Relaxed surfaces of ScAsCuPZn (P3m1)

Miller indices refer to the conventional cell with roughly a = 3.9 Å, c = 6.4 Å. A slab's termination, or an adsorbate's site, needn't be the most stable one. Unless it was free, the lattice is the bulk crystal's, which may come from another functional.

A (01-11) slab (5 As, 5 Cu, 5 P, 5 Sc and 5 Zn atoms), relaxed in r2SCAN with the first 8 atoms held:
25
Lattice="3.912 0 0 -1.956 7.2836 0 0 0 28.6853" pbc="T T F"
As 0 3.589 11.689
Zn 1.956 4.973 12.238
Cu 0 0.241 13.448
P 1.956 1.372 14.13
Sc 0 3.151 14.471
As 1.956 5.165 14.688
Zn 0 6.548 15.237
Cu 1.956 1.817 16.447
Cu 1.956 4.412 8.113
P 0 5.546 8.177
As 1.955 1.948 8.494
Sc 1.957 7.254 8.613
Zn -0.001 3.265 9.197
Cu 0 5.949 10.504
P 1.956 7.096 11.186
Sc 1.956 1.605 11.39
P 0 2.901 17.163
Sc 1.956 4.7 17.424
As 0 6.791 17.686
Zn 0 0.881 18.461
Cu -0.001 3.519 19.383
P 1.955 4.532 20.186
Sc -0.001 6.316 20.24
Zn 1.955 2.29 20.772
As -0.001 0.893 21.008

A (01-12) slab (6 As, 6 Cu, 6 P, 6 Sc and 6 Zn atoms), relaxed in r2SCAN with the first 10 atoms held:
30
Lattice="3.912 0 0 0 9.3534 0 0 0 27.2649" pbc="T T F"
As 1.956 6.886 12.121
Zn 0 8.372 12.197
Cu 0 1.824 12.525
Sc 0 4.908 12.561
P 1.956 3.114 12.809
Zn 1.956 1.473 14.533
As 0 9.34 14.456
Cu 1.956 4.278 14.861
Sc 1.956 7.362 14.896
P 0 5.568 15.144
As 1.956 1.865 7.221
Zn 0 3.081 7.743
Sc 0 0.024 8.002
P 1.956 7.624 8.078
Cu 0 6.534 8.354
As 0 4.448 9.727
Zn 1.956 5.952 9.848
Sc 1.956 2.452 10.189
Cu 1.956 8.729 10.202
P 0 0.677 10.502
As 1.956 2.524 16.746
Zn 0 4.061 17.06
Cu 0 6.791 17.11
Sc 0 0.502 17.222
P 1.956 8.01 17.517
Zn 1.956 6.145 18.906
Cu 1.956 0.068 19.306
Sc 1.956 2.816 19.38
As 0 4.884 19.462
P 0 1.126 19.776

A (0001) slab (2 As, 2 Cu, 2 P, 2 Sc and 2 Zn atoms), relaxed in r2SCAN with the first 4 atoms held:
10
Lattice="3.912 0 0 -1.956 3.3879 0 0 0 26.0989" pbc="T T F"
As 0 2.259 11.232
Zn 1.956 1.129 12.201
Cu 0 2.259 13.898
P 1.956 1.129 14.581
Cu 0 2.259 7.76
P 1.956 1.129 8.047
Sc 0 0 9.483
Sc 0 0 15.934
As 0 2.259 17.817
Zn 1.956 1.129 18.35

A (01-13) slab (6 As, 6 Cu, 6 P, 6 Sc and 6 Zn atoms), relaxed in r2SCAN with the first 13 atoms held:
30
Lattice="3.912 0 0 -1.956 12.0364 0 0 0 25.5942" pbc="T T F"
P 0 1.148 10.885
Cu 0 11.865 10.857
Zn 0 9.049 11.08
As 1.956 7.576 11.293
Sc 0 5.721 12.108
Cu 0 2.689 12.672
P 1.956 4.009 12.7
Zn 1.956 11.909 12.895
As 0 10.437 13.108
Sc 1.956 8.582 13.923
Cu 1.956 5.55 14.487
P 0 6.87 14.514
Zn 1.956 2.734 14.709
As 1.956 1.634 7.443
Zn 0 2.921 7.708
Sc 1.956 12.034 8.57
P 0 10.327 9.003
As 0 4.734 9.257
Zn 1.956 5.988 9.534
Cu 1.956 9.319 9.494
Sc 1.956 2.801 10.259
As 0 1.259 14.853
Sc 0 11.365 15.763
Cu 0 8.562 16.031
Zn 0 5.252 16.224
P 1.956 9.636 16.381
As 1.956 4.1 16.926
Sc 0 2.074 17.366
Cu 1.956 11.397 17.834
P 1.956 0.522 18.097
